Relaxed point defects in La2O3 (Ia-3)

Each is one defect in a periodic cell, named by the atoms that it adds and removes. Nearby atoms may have rearranged, and its site needn't be the most stable one. Unless it was free, the lattice is the bulk crystal's, which may come from another functional.

Ce in place of one La atom (CeLa31O48, charge -2, atomic moments summing to 0.1 μB), relaxed in r2SCAN:
80
Lattice="0 0 -11.3795 0 11.3795 0 11.3795 0 0" pbc="T T T"
Ce 0.025 0.007 -11.365
La 8.554 2.506 -11.36
La 8.486 8.272 -11.314
La 5.785 11.307 -11.31
O 9.917 9.91 -10.268
O 4.115 1.458 -10.199
O 7.28 4.224 -10.217
O 1.584 7.154 -10.223
O 10.261 1.564 -9.926
O 1.162 4.11 -9.92
O 6.814 7.175 -9.902
O 4.454 9.783 -9.904
O 7.166 1.239 -9.772
O 4.22 4.524 -9.799
O 9.912 6.859 -9.763
O 1.466 10.244 -9.795
La 0.012 8.556 -8.862
La 5.693 2.85 -8.849
La 8.826 11.315 -8.595
La 3.152 0.012 -8.527
La 2.533 5.705 -8.536
La 8.205 5.667 -8.52
La 5.758 8.599 -8.259
La 11.367 2.833 -8.211
O 9.934 4.526 -7.258
O 4.246 6.847 -7.28
O 1.445 1.19 -7.246
O 1.188 7.296 -7.157
O 10.198 9.797 -7.156
O 7.158 10.259 -7.184
O 4.511 1.596 -7.147
O 6.849 4.103 -7.131
O 9.759 1.471 -6.932
O 1.603 4.247 -6.856
O 7.297 7.162 -6.857
O 4.102 9.928 -6.861
La 5.678 0.006 -5.676
La 2.851 2.532 -5.68
La 0.009 5.712 -5.693
La 5.712 5.698 -5.695
La 2.86 8.232 -5.703
La 8.535 8.874 -5.679
La 11.293 0.086 -5.619
La 8.601 3.123 -5.619
O 7.179 1.49 -4.55
O 4.119 4.245 -4.531
O 9.805 7.164 -4.527
O 1.596 9.938 -4.503
O 1.241 1.61 -4.204
O 10.27 4.213 -4.209
O 4.538 7.291 -4.235
O 6.847 9.808 -4.229
O 4.224 1.172 -4.082
O 7.17 4.539 -4.073
O 1.48 6.869 -4.11
O 9.919 10.151 -4.089
La 5.694 2.842 -3.16
La 0.006 8.547 -3.157
La 8.266 0.068 -2.893
La 2.536 0.01 -2.826
La 3.168 5.689 -2.847
La 8.879 5.723 -2.832
La 11.319 2.787 -2.557
La 5.717 8.552 -2.521
O 1.454 4.542 -1.591
O 7.148 6.863 -1.566
O 4.251 10.2 -1.569
O 9.933 1.108 -1.479
O 6.89 1.596 -1.456
O 4.509 4.097 -1.463
O 10.232 7.284 -1.444
O 1.164 9.813 -1.449
O 9.783 4.224 -1.162
O 4.097 7.147 -1.166
O 7.314 9.917 -1.239
O 1.579 1.455 -1.145
La 2.834 3.158 -0.008
La 5.693 5.679 -0.003
La 11.37 5.694 -0.007
La 2.844 8.871 0

Ce in place of one La atom (CeLa31O48, atomic moments summing to 0.9 μB), loosely relaxed in r2SCAN:
80
Lattice="0 0 -11.3795 0 11.3795 0 11.3795 0 0" pbc="T T T"
La 8.546 2.495 -11.376
La 2.844 3.176 -11.378
O 4.112 1.464 -10.222
O 7.282 4.226 -10.228
O 1.588 7.157 -10.225
O 9.804 9.923 -10.245
O 10.248 1.571 -9.924
O 1.163 4.109 -9.915
O 6.85 7.273 -9.921
O 4.526 9.796 -9.922
O 7.158 1.156 -9.796
O 4.228 4.53 -9.791
O 9.918 6.851 -9.8
O 1.455 10.242 -9.807
La 5.698 2.846 -8.873
La 0.002 8.544 -8.886
La 3.173 0.002 -8.54
La 2.512 5.694 -8.536
La 8.206 5.687 -8.538
La 8.878 11.375 -8.549
La 0.006 2.842 -8.205
La 5.689 8.536 -8.21
O 1.465 1.16 -7.271
O 9.92 4.529 -7.281
O 4.229 6.849 -7.276
O 7.153 10.221 -7.282
O 4.533 1.589 -7.159
O 6.85 4.104 -7.155
O 1.159 7.28 -7.158
O 10.22 9.794 -7.162
O 9.792 1.46 -6.858
O 1.593 4.224 -6.85
O 7.274 7.151 -6.855
O 4.103 9.916 -6.851
La 0.002 0.001 -5.692
La 5.687 0.002 -5.692
La 2.849 2.504 -5.688
La 8.538 3.177 -5.695
La 0 5.688 -5.695
La 5.691 5.688 -5.689
La 2.843 8.204 -5.692
La 8.533 8.863 -5.698
O 7.28 1.46 -4.535
O 4.102 4.224 -4.532
O 9.792 7.151 -4.534
O 1.586 9.917 -4.527
O 1.159 1.586 -4.22
O 10.223 4.098 -4.227
O 4.527 7.274 -4.229
O 6.85 9.791 -4.229
O 4.225 1.153 -4.099
O 7.15 4.524 -4.106
O 1.46 6.848 -4.105
O 9.913 10.218 -4.117
La 5.689 2.838 -3.18
La 11.374 8.539 -3.176
La 8.864 5.682 -2.855
La 2.497 0 -2.835
La 3.175 5.686 -2.845
La 8.206 11.375 -2.844
La 11.375 2.834 -2.5
La 5.687 8.529 -2.514
O 9.924 1.133 -1.574
O 1.46 4.522 -1.59
O 7.154 6.844 -1.589
O 4.223 10.219 -1.591
O 6.857 1.586 -1.464
O 4.531 4.1 -1.466
O 10.215 7.262 -1.47
O 1.137 9.801 -1.459
O 9.788 4.221 -1.161
O 4.097 7.154 -1.162
O 7.269 9.912 -1.166
O 1.575 1.457 -1.137
La 0.002 5.687 -0.002
La 5.685 5.688 -0.003
La 8.538 8.207 -0.006
La 2.835 8.88 -0.005
Ce 0 11.377 -0.005
La 5.692 11.378 -0.005

Ce in place of one La atom (CeLa31O48, charge -3, atomic moments summing to 2.1 μB), loosely relaxed in r2SCAN:
80
Lattice="0 0 -11.3795 0 11.3795 0 11.3795 0 0" pbc="T T T"
La 5.667 5.657 -11.377
La 0.092 0.082 -11.305
La 2.783 3.096 -11.304
La 8.472 8.264 -11.301
La 5.771 11.286 -11.309
O 4.208 1.442 -10.225
O 7.261 4.217 -10.222
O 1.59 7.15 -10.236
O 9.919 9.923 -10.236
O 10.139 1.595 -9.919
O 1.105 4.195 -9.918
O 6.785 7.175 -9.905
O 4.439 9.79 -9.923
O 7.166 1.231 -9.764
O 4.193 4.499 -9.78
O 9.897 6.858 -9.794
O 1.495 10.158 -9.773
La 5.683 2.842 -8.85
La 0.004 8.531 -8.869
Ce 3.093 0.062 -8.596
La 8.804 11.293 -8.585
La 2.527 5.696 -8.538
La 8.2 5.677 -8.544
La 0.051 2.765 -8.267
La 5.734 8.616 -8.271
O 9.937 4.504 -7.302
O 4.24 6.881 -7.282
O 1.474 1.111 -7.196
O 4.495 1.617 -7.163
O 1.175 7.255 -7.162
O 10.206 9.752 -7.152
O 7.146 10.252 -7.17
O 6.873 4.118 -7.131
O 9.793 1.433 -6.856
O 1.606 4.211 -6.869
O 7.304 7.176 -6.936
O 4.076 9.964 -6.891
La 5.661 0.016 -5.705
La 2.84 2.524 -5.689
La 8.547 3.158 -5.708
La 0.007 5.677 -5.714
La 2.858 8.222 -5.726
La 11.351 11.355 -5.7
La 5.762 5.78 -5.63
La 8.465 8.821 -5.62
O 9.898 7.161 -4.565
O 7.272 1.478 -4.542
O 4.113 4.242 -4.509
O 1.585 9.912 -4.531
O 1.14 1.589 -4.239
O 10.215 4.116 -4.249
O 4.445 7.297 -4.232
O 6.793 9.903 -4.215
O 4.214 1.182 -4.106
O 7.159 4.457 -4.078
O 1.463 6.833 -4.11
O 9.909 10.202 -4.089
La 5.683 2.835 -3.151
La 0.01 8.538 -3.164
La 8.211 0.017 -2.851
La 8.802 5.777 -2.896
La 2.539 11.368 -2.851
La 3.156 5.674 -2.841
La 5.757 8.477 -2.577
La 11.361 2.862 -2.532
O 9.94 1.193 -1.584
O 1.436 4.532 -1.582
O 4.255 10.195 -1.597
O 6.87 1.562 -1.457
O 7.149 6.813 -1.477
O 10.202 7.319 -1.475
O 1.189 9.818 -1.464
O 4.498 4.058 -1.447
O 1.616 1.484 -1.26
O 7.324 9.886 -1.26
O 9.77 4.257 -1.17
O 4.1 7.12 -1.178
La 8.524 2.531 -0.008
La 11.348 5.719 -0.023
La 2.858 8.858 -0.026

Ce in place of one La atom (CeLa31O48, charge +1), loosely relaxed in HSE06:
80
Lattice="0 0 -11.3795 0 11.3795 0 11.3795 0 0" pbc="T T T"
La 8.542 2.485 -11.368
La 2.84 3.18 -11.349
O 9.906 9.984 -10.347
O 4.126 1.466 -10.223
O 7.291 4.215 -10.224
O 1.578 7.189 -10.225
O 10.342 1.473 -9.983
O 1.156 4.125 -9.914
O 6.859 7.285 -9.93
O 4.486 9.8 -9.924
O 1.391 10.344 -9.908
O 7.184 1.157 -9.798
O 4.22 4.523 -9.798
O 9.927 6.891 -9.8
La 5.701 2.85 -8.867
La 0.012 8.541 -8.892
La 3.175 0.031 -8.539
La 2.508 5.705 -8.533
La 8.205 5.699 -8.54
La 8.89 11.363 -8.545
La 0.028 2.843 -8.201
La 5.682 8.536 -8.207
O 1.463 1.158 -7.258
O 9.927 4.518 -7.289
O 4.219 6.86 -7.274
O 7.16 10.225 -7.293
O 4.523 1.58 -7.159
O 6.861 4.106 -7.158
O 1.154 7.293 -7.162
O 10.224 9.801 -7.19
O 9.797 1.451 -6.896
O 1.581 4.224 -6.858
O 7.269 7.154 -6.859
O 4.093 9.931 -6.864
La 0 0.002 -5.691
La 5.688 -0.001 -5.689
La 2.848 2.511 -5.683
La 8.54 3.169 -5.7
La 5.685 5.687 -5.696
La 11.376 5.689 -5.695
La 2.843 8.209 -5.683
La 8.532 8.866 -5.711
O 7.283 1.451 -4.525
O 4.106 4.22 -4.523
O 9.796 7.156 -4.526
O 1.578 9.925 -4.493
O 1.156 1.585 -4.197
O 10.226 4.088 -4.221
O 4.52 7.268 -4.226
O 6.858 9.793 -4.228
O 4.215 1.159 -4.091
O 7.157 4.522 -4.116
O 1.449 6.857 -4.1
O 9.913 10.218 -4.13
La 5.701 2.843 -3.176
La 11.352 8.536 -3.182
La 8.198 11.353 -2.85
La 2.482 0.013 -2.845
La 3.171 5.68 -2.845
La 8.869 5.673 -2.849
La 11.364 2.835 -2.488
La 5.67 8.535 -2.513
O 1.453 4.486 -1.584
O 7.155 6.858 -1.588
O 4.188 10.228 -1.583
O 9.981 1.035 -1.478
O 6.889 1.58 -1.454
O 4.517 4.091 -1.452
O 10.222 7.254 -1.468
O 1.034 9.906 -1.396
O 9.799 4.19 -1.157
O 4.086 7.16 -1.157
O 7.256 9.914 -1.164
O 1.476 1.395 -1.039
Ce 11.378 0.004 -0.004
La 0 5.688 -0.002
La 5.691 5.688 -0.002
La 8.535 8.198 -0.031
La 2.839 8.894 -0.016
La 5.69 11.376 -0.001

Ce in place of one La atom (CeLa31O48, atomic moments summing to 1 μB), relaxed in HSE06:
80
Lattice="0 0 -11.3795 0 11.3795 0 11.3795 0 0" pbc="T T T"
O 4.109 1.462 -10.22
O 7.277 4.228 -10.222
O 1.583 7.156 -10.221
O 9.807 9.922 -10.236
O 10.237 1.569 -9.927
O 1.162 4.109 -9.917
O 6.851 7.275 -9.922
O 4.526 9.793 -9.92
O 7.156 1.16 -9.798
O 4.228 4.529 -9.796
O 9.917 6.852 -9.799
O 1.455 10.233 -9.808
La 5.692 2.846 -8.87
La 0.001 8.536 -8.875
La 3.179 -0.001 -8.538
La 2.511 5.692 -8.535
La 8.201 5.69 -8.537
La 8.874 11.375 -8.54
La 0.002 2.843 -8.204
La 5.689 8.532 -8.204
O 1.464 1.16 -7.273
O 9.918 4.529 -7.279
O 4.228 6.849 -7.276
O 7.152 10.216 -7.279
O 4.53 1.584 -7.154
O 6.851 4.105 -7.154
O 1.16 7.275 -7.153
O 10.218 9.793 -7.158
O 9.796 1.46 -6.855
O 1.586 4.227 -6.852
O 7.273 7.15 -6.854
O 4.105 9.915 -6.852
La 5.69 0 -5.693
La 2.848 2.511 -5.691
La 8.535 3.178 -5.694
La 0 5.688 -5.693
La 5.691 5.689 -5.692
La 2.844 8.199 -5.692
La 8.532 8.863 -5.694
La 0.002 11.377 -5.693
O 7.278 1.459 -4.532
O 4.106 4.228 -4.532
O 9.796 7.15 -4.534
O 1.584 9.915 -4.528
O 1.161 1.582 -4.226
O 10.22 4.102 -4.23
O 4.528 7.273 -4.232
O 6.849 9.792 -4.232
O 4.227 1.159 -4.106
O 7.151 4.527 -4.108
O 1.461 6.848 -4.107
O 9.916 10.216 -4.114
La 5.69 2.842 -3.183
La 11.376 8.534 -3.181
La 8.868 5.688 -2.852
La 2.505 0 -2.844
La 3.18 5.688 -2.848
La 8.201 11.373 -2.846
La -0.001 2.84 -2.508
La 5.69 8.529 -2.517
O 9.924 1.143 -1.576
O 1.462 4.525 -1.588
O 7.152 6.846 -1.587
O 4.224 10.215 -1.588
O 6.854 1.583 -1.465
O 4.53 4.102 -1.465
O 10.219 7.267 -1.466
O 1.146 9.803 -1.458
O 9.796 4.223 -1.164
O 4.103 7.152 -1.164
O 7.268 9.913 -1.164
O 1.573 1.454 -1.147
La 8.539 2.505 0
La 2.844 3.178 0
La 0.001 5.688 -0.002
La 5.688 5.689 -0.002
La 8.537 8.201 -0.007
La 2.842 8.872 -0.004
Ce 0 11.377 -0.005
La 5.689 11.378 -0.003

Ce in place of one La atom (CeLa31O48, charge -1, atomic moments summing to 1.3 μB), relaxed in HSE06:
80
Lattice="0 0 -11.3795 0 11.3795 0 11.3795 0 0" pbc="T T T"
La 8.54 2.506 -11.372
La 5.69 5.703 -11.378
O 7.284 4.239 -10.212
O 1.586 7.146 -10.223
O 9.791 9.916 -10.227
O 4.089 1.474 -10.142
O 10.224 1.564 -9.913
O 1.15 4.099 -9.919
O 6.861 7.291 -9.914
O 4.503 9.805 -9.931
O 7.144 1.181 -9.807
O 4.238 4.525 -9.807
O 9.92 6.848 -9.798
O 1.444 10.226 -9.801
La 5.69 2.842 -8.865
La 0.001 8.535 -8.876
La 2.513 5.67 -8.554
La 8.861 -0.001 -8.547
La 8.202 5.692 -8.533
La 3.174 11.376 -8.537
La 0.001 2.84 -8.206
La 5.683 8.54 -8.218
O 1.458 1.159 -7.264
O 9.915 4.53 -7.272
O 4.23 6.84 -7.286
O 7.156 10.206 -7.295
O 4.536 1.585 -7.157
O 1.159 7.27 -7.156
O 10.224 9.794 -7.155
O 6.849 4.103 -7.142
O 1.583 4.227 -6.859
O 4.111 9.905 -6.862
O 9.783 1.459 -6.846
O 7.271 7.148 -6.847
La 2.849 2.501 -5.693
La 8.516 3.175 -5.67
La 0.003 5.685 -5.687
La 5.69 5.674 -5.675
La 2.846 8.203 -5.692
La 8.536 8.866 -5.696
La 0.014 11.378 -5.676
La 5.693 11.378 -5.705
O 7.262 1.453 -4.527
O 4.091 4.213 -4.524
O 9.797 7.151 -4.534
O 1.594 9.918 -4.54
O 4.218 1.122 -4.208
O 1.165 1.598 -4.21
O 10.21 4.103 -4.227
O 4.53 7.266 -4.236
O 6.856 9.784 -4.243
O 7.148 4.539 -4.097
O 1.463 6.857 -4.109
O 9.924 10.217 -4.11
La 0.018 8.553 -3.179
La 5.619 2.781 -3.125
La 2.559 0.074 -2.779
La 3.188 5.693 -2.842
La 8.866 5.688 -2.846
La 8.204 11.378 -2.843
La 11.371 2.835 -2.495
La 5.692 8.531 -2.516
O 9.916 1.135 -1.574
O 1.476 4.518 -1.601
O 7.162 6.859 -1.581
O 4.212 10.142 -1.611
O 6.93 1.606 -1.475
O 4.568 4.208 -1.473
O 10.226 7.28 -1.464
O 1.148 9.818 -1.451
O 9.8 4.228 -1.16
O 4.102 7.157 -1.156
O 7.257 9.926 -1.186
O 1.472 1.464 -1.106
La 5.607 0.08 -0.084
La 2.905 3.122 -0.07
La 0.015 5.673 -0.002
La 8.529 8.215 -0.01
La 2.842 8.871 -0.009
Ce 11.365 11.375 -0.002

Ce in place of one La atom (CeLa31O48, charge -2, atomic moments summing to 0.9 μB), relaxed in HSE06:
80
Lattice="0 0 -11.3795 0 11.3795 0 11.3795 0 0" pbc="T T T"
Ce 0.019 0.006 -11.364
La 8.547 2.511 -11.366
La 8.481 8.265 -11.308
La 5.79 11.302 -11.307
O 9.913 9.907 -10.254
O 4.111 1.457 -10.198
O 7.278 4.227 -10.215
O 1.583 7.152 -10.221
O 10.246 1.574 -9.925
O 1.16 4.106 -9.924
O 6.814 7.168 -9.901
O 4.455 9.78 -9.902
O 7.165 1.243 -9.774
O 4.219 4.528 -9.801
O 9.914 6.854 -9.764
O 1.47 10.235 -9.785
La 5.69 2.852 -8.859
La 0.008 8.552 -8.862
La 8.825 11.315 -8.588
La 3.163 0.008 -8.526
La 2.523 5.699 -8.535
La 8.2 5.669 -8.52
La 5.765 8.596 -8.256
La 11.363 2.834 -8.207
O 1.448 1.194 -7.255
O 9.932 4.527 -7.257
O 4.24 6.839 -7.281
O 1.187 7.296 -7.154
O 10.198 9.795 -7.152
O 7.155 10.255 -7.175
O 4.517 1.594 -7.147
O 6.841 4.109 -7.139
O 9.765 1.475 -6.927
O 1.597 4.248 -6.851
O 7.298 7.158 -6.852
O 4.106 9.926 -6.86
La 5.679 0.003 -5.672
La 2.851 2.526 -5.687
La 0.003 5.714 -5.691
La 5.709 5.698 -5.699
La 2.865 8.223 -5.702
La 8.536 8.876 -5.679
La 11.294 0.09 -5.619
La 8.599 3.126 -5.618
O 7.17 1.49 -4.553
O 4.119 4.245 -4.531
O 9.804 7.163 -4.525
O 1.599 9.935 -4.505
O 1.244 1.614 -4.208
O 10.263 4.222 -4.211
O 4.543 7.291 -4.235
O 6.848 9.807 -4.23
O 4.223 1.173 -4.082
O 7.166 4.542 -4.074
O 1.484 6.863 -4.113
O 9.92 10.147 -4.09
La 5.696 2.842 -3.166
La 0.012 8.542 -3.168
La 8.261 0.073 -2.896
La 2.532 0.009 -2.831
La 3.179 5.694 -2.844
La 8.88 5.721 -2.829
La 11.314 2.792 -2.56
La 5.718 8.556 -2.515
O 1.462 4.549 -1.59
O 7.146 6.864 -1.567
O 4.251 10.2 -1.569
O 9.93 1.122 -1.479
O 6.886 1.598 -1.458
O 4.515 4.098 -1.463
O 10.238 7.28 -1.45
O 1.172 9.807 -1.452
O 1.584 1.46 -1.154
O 9.785 4.229 -1.161
O 4.103 7.145 -1.162
O 7.314 9.917 -1.237
La 2.837 3.168 -0.011
La 5.698 5.679 -0.002
La 11.372 5.694 -0.01
La 2.85 8.873 0

Ru in place of one La atom (La31O48Ru, charge -1, atomic moments summing to 2 μB), loosely relaxed in r2SCAN:
80
Lattice="0 0 -11.3795 0 11.3795 0 11.3795 0 0" pbc="T T T"
La 5.651 5.731 -11.353
La -0.001 5.757 -11.376
La 0.097 0.115 -11.332
La 2.777 3.15 -11.324
La 8.523 8.233 -11.332
La 2.915 8.963 -11.33
La 5.711 11.304 -11.333
O 4.032 1.289 -10.254
O 7.227 4.219 -10.237
O 1.607 7.264 -10.194
O 4.862 9.446 -10.168
O 9.873 9.956 -10.211
O 10.173 1.652 -9.919
O 1.081 4.195 -9.92
O 6.931 7.186 -9.882
O 7.143 1.167 -9.786
O 4.181 4.512 -9.805
O 1.626 10.585 -9.76
O 9.965 6.915 -9.734
La 5.635 2.825 -8.896
La 0.064 8.627 -8.856
Ru 2.776 0.729 -8.776
La 8.874 0.014 -8.544
La 2.478 5.699 -8.527
La 8.215 5.668 -8.543
La 0.051 2.801 -8.239
La 5.668 8.534 -8.181
O 4.221 1.621 -7.399
O 1.455 0.936 -7.303
O 9.92 4.493 -7.284
O 4.198 6.777 -7.285
O 7.179 10.235 -7.317
O 6.812 4.011 -7.161
O 1.128 7.283 -7.16
O 10.206 9.773 -7.154
O 9.816 1.446 -6.846
O 1.547 4.216 -6.844
O 7.282 7.1 -6.834
O 4.376 9.656 -6.509
La 5.648 11.363 -5.784
La 2.811 2.497 -5.723
La 8.543 3.155 -5.69
La 5.664 5.649 -5.699
La 11.342 5.706 -5.704
La 2.857 8.18 -5.658
La 8.509 8.856 -5.697
La 11.369 11.325 -5.676
O 7.267 1.471 -4.544
O 4.077 4.182 -4.537
O 9.768 7.162 -4.508
O 1.569 9.887 -4.496
O 1.124 1.583 -4.267
O 6.844 9.823 -4.251
O 4.214 1.165 -4.188
O 10.197 4.131 -4.227
O 4.541 7.193 -4.196
O 7.131 4.517 -4.095
O 1.426 6.817 -4.066
O 9.909 10.192 -4.101
La 5.669 2.818 -3.173
La -0.001 8.54 -3.133
La 2.517 0.001 -2.873
La 8.197 0.012 -2.86
La 3.165 5.671 -2.82
La 8.828 5.704 -2.834
La 11.366 2.873 -2.53
La 5.672 8.546 -2.533
O 9.917 1.213 -1.607
O 7.124 6.87 -1.567
O 4.236 10.259 -1.632
O 6.838 1.567 -1.468
O 1.444 4.54 -1.541
O 4.508 4.083 -1.438
O 10.174 7.308 -1.44
O 1.161 9.842 -1.431
O 1.603 1.515 -1.25
O 9.783 4.275 -1.151
O 4.057 7.176 -1.173
O 7.311 9.911 -1.189
La 8.508 2.535 -0.023

Ru in place of one La atom (La31O48Ru, charge +1, atomic moments summing to 1.9 μB), loosely relaxed in r2SCAN:
80
Lattice="0 0 -11.3795 0 11.3795 0 11.3795 0 0" pbc="T T T"
La 5.683 5.691 -11.375
La 11.376 5.686 -11.377
La 8.601 2.422 -11.335
La 2.82 3.146 -11.335
O 9.99 10.04 -10.463
O 4.148 1.471 -10.216
O 7.315 4.207 -10.227
O 1.58 7.223 -10.245
O 10.495 1.365 -10.071
O 1.313 10.507 -10.029
O 1.162 4.149 -9.91
O 6.874 7.304 -9.941
O 4.434 9.807 -9.941
O 7.219 1.136 -9.802
O 4.224 4.515 -9.787
O 9.935 6.94 -9.803
La 0.038 8.604 -8.961
La 5.729 2.852 -8.869
La 3.144 0.049 -8.56
La 8.953 11.337 -8.604
La 2.515 5.73 -8.535
La 8.221 5.705 -8.548
La 0.049 2.818 -8.234
La 5.663 8.544 -8.226
O 9.941 4.509 -7.306
O 4.219 6.867 -7.261
O 7.17 10.215 -7.318
O 1.472 1.161 -7.233
O 4.509 1.589 -7.164
O 6.866 4.118 -7.162
O 1.156 7.31 -7.173
O 10.236 9.791 -7.219
O 9.804 1.444 -6.944
O 1.591 4.218 -6.874
O 7.263 7.161 -6.875
O 4.076 9.94 -6.87
La 5.692 0.004 -5.697
La 2.848 2.516 -5.653
La 8.545 3.161 -5.716
La 0.003 5.683 -5.691
La 5.694 5.693 -5.686
La 2.828 8.223 -5.675
La 8.524 8.861 -5.723
La 0.001 11.377 -5.698
O 7.307 1.438 -4.509
O 4.117 4.219 -4.516
O 9.796 7.159 -4.518
O 1.573 9.935 -4.435
O 1.134 1.581 -4.166
O 10.216 4.065 -4.211
O 4.504 7.265 -4.222
O 6.863 9.797 -4.223
O 9.907 10.222 -4.154
O 4.208 1.155 -4.073
O 7.157 4.503 -4.115
O 1.435 6.875 -4.076
La 5.704 2.828 -3.161
La 11.321 8.564 -3.143
La 8.86 5.656 -2.858
La 2.426 0.05 -2.777
La 3.154 5.665 -2.84
La 8.233 11.32 -2.816
La 5.658 8.523 -2.52
La 11.345 2.779 -2.427
O 1.439 4.443 -1.577
O 7.152 6.857 -1.588
O 4.158 10.236 -1.586
O 10.219 7.222 -1.474
O 10.065 0.877 -1.357
O 6.948 1.578 -1.448
O 4.51 4.081 -1.445
O 0.887 10.015 -1.316
O 4.059 7.174 -1.165
O 7.221 9.907 -1.161
O 9.792 4.155 -1.144
O 1.385 1.343 -0.918
La 8.565 8.236 -0.058
La 5.686 0.006 -0.007
Ru 11.377 0 -0.002
La 2.774 8.955 -0.043

Ru in place of one La atom (La31O48Ru, charge +3, atomic moments summing to 1.8 μB), loosely relaxed in r2SCAN:
80
Lattice="0 0 -11.3795 0 11.3795 0 11.3795 0 0" pbc="T T T"
La 8.55 8.235 -11.366
La 5.73 11.375 -11.377
La 2.907 8.909 -11.336
O 7.25 4.233 -10.207
O 1.595 7.238 -10.177
O 9.915 9.948 -10.201
O 10.215 1.607 -9.921
O 1.134 4.15 -9.936
O 6.796 7.333 -9.915
O 3.705 1.208 -9.845
O 7.125 1.18 -9.799
O 4.207 4.443 -9.789
O 9.911 6.888 -9.757
O 4.471 10.035 -9.774
O 1.802 10.467 -9.483
La 5.689 2.829 -8.825
La 0.001 8.512 -8.829
Ru 3.149 0.003 -8.535
La 8.887 0 -8.538
La 2.523 5.69 -8.539
La 8.19 5.689 -8.536
La 5.686 8.55 -8.252
La 0.001 2.868 -8.242
O 1.801 0.914 -7.593
O 4.464 1.338 -7.307
O 9.911 4.491 -7.318
O 4.207 6.933 -7.28
O 7.125 10.199 -7.276
O 6.793 4.044 -7.158
O 10.211 9.772 -7.151
O 3.701 10.168 -7.233
O 1.135 7.229 -7.138
O 9.912 1.433 -6.872
O 1.598 4.142 -6.897
O 7.251 7.147 -6.868
La 5.731 0.005 -5.698
La 2.906 2.471 -5.734
La 8.549 3.154 -5.706
La 11.374 5.64 -5.688
La 5.681 5.705 -5.689
La 2.771 8.175 -5.688
La 8.532 8.829 -5.687
La 0.009 11.295 -5.676
O 7.256 1.424 -4.593
O 4.086 4.194 -4.568
O 9.826 7.147 -4.517
O 1.617 9.898 -4.502
O 1.199 1.567 -4.332
O 4.246 1.139 -4.167
O 10.2 4.082 -4.237
O 4.495 7.294 -4.238
O 6.847 9.799 -4.228
O 7.143 4.51 -4.128
O 1.477 6.857 -4.141
O 9.957 10.235 -4.123
La 5.678 2.846 -3.186
La 0.009 8.53 -3.136
La 2.542 0.001 -2.843
La 8.209 0 -2.847
La 3.175 5.69 -2.849
La 8.844 5.694 -2.849
La 0.011 2.85 -2.556
La 5.683 8.53 -2.511
O 9.957 1.145 -1.573
O 1.477 4.524 -1.554
O 7.144 6.867 -1.559
O 6.85 1.584 -1.469
O 4.496 4.089 -1.459
O 10.199 7.299 -1.455
O 4.247 10.237 -1.531
O 1.2 9.81 -1.362
O 1.618 1.486 -1.19
O 9.822 4.235 -1.179
O 4.086 7.187 -1.129
O 7.255 9.957 -1.106
La 0.013 0.085 -0.02
La 8.535 2.547 -0.005
La 2.775 3.208 -0.006
La 5.674 5.675 0
La 11.373 5.737 -0.008

Ru in place of one La atom (La31O48Ru, charge -3, atomic moments summing to 2 μB), relaxed in r2SCAN:
80
Lattice="0 0 -11.3795 0 11.3795 0 11.3795 0 0" pbc="T T T"
La 2.861 3.151 -11.373
La 8.533 8.21 -11.37
La 0.032 0.071 -11.319
La 5.675 5.714 -11.345
La 5.678 11.335 -11.336
O 4.381 1.675 -10.565
O 7.258 4.232 -10.234
O 1.592 7.127 -10.24
O 4.786 9.471 -10.163
O 9.803 9.926 -10.236
O 10.116 1.699 -9.951
O 1.132 4.127 -9.92
O 6.92 7.225 -9.9
O 1.512 10.065 -9.943
O 7.179 1.115 -9.775
O 4.206 4.556 -9.778
O 9.942 6.853 -9.8
La 5.654 2.78 -8.886
La 0.012 8.555 -8.823
Ru 1.692 -0.001 -8.534
La 8.905 0 -8.537
La 2.5 5.693 -8.54
La 8.203 5.688 -8.539
La 0.009 2.827 -8.254
La 5.651 8.596 -8.188
O 9.942 4.53 -7.273
O 4.206 6.82 -7.295
O 7.179 10.264 -7.301
O 6.919 4.155 -7.173
O 1.129 7.254 -7.155
O 1.511 1.317 -7.129
O 10.116 9.677 -7.123
O 4.784 1.908 -6.911
O 9.805 1.452 -6.837
O 1.596 4.255 -6.838
O 7.261 7.148 -6.843
O 4.383 9.705 -6.507
La 0.032 11.306 -5.757
La 5.681 0.046 -5.739
La 2.908 2.535 -5.675
La 8.533 3.17 -5.707
La 0.01 5.682 -5.69
La 5.677 5.669 -5.728
La 2.861 8.23 -5.705
La 8.492 8.851 -5.679
O 7.329 1.491 -4.491
O 4.116 4.25 -4.497
O 9.783 7.139 -4.518
O 1.579 9.897 -4.511
O 1.139 1.55 -4.214
O 10.208 4.105 -4.232
O 4.549 7.24 -4.223
O 6.88 9.821 -4.199
O 7.153 4.54 -4.115
O 1.449 6.849 -4.085
O 9.94 10.204 -4.119
O 4.233 1.178 -4.043
La 5.705 2.836 -3.153
La 0.001 8.547 -3.158
La 2.505 0.003 -2.845
La 8.231 -0.001 -2.847
La 3.183 5.688 -2.846
La 8.855 5.692 -2.846
La 0 2.832 -2.537
La 5.707 8.543 -2.541
O 4.232 10.2 -1.651
O 9.939 1.176 -1.577
O 1.445 4.532 -1.611
O 7.151 6.84 -1.578
O 6.882 1.559 -1.495
O 4.553 4.142 -1.47
O 10.21 7.275 -1.462
O 1.142 9.826 -1.482
O 1.576 1.485 -1.182
O 9.781 4.24 -1.177
O 4.113 7.131 -1.199
O 7.327 9.89 -1.201
La 8.492 2.528 -0.013
La 0.007 5.696 -0.003
La 2.909 8.846 -0.017
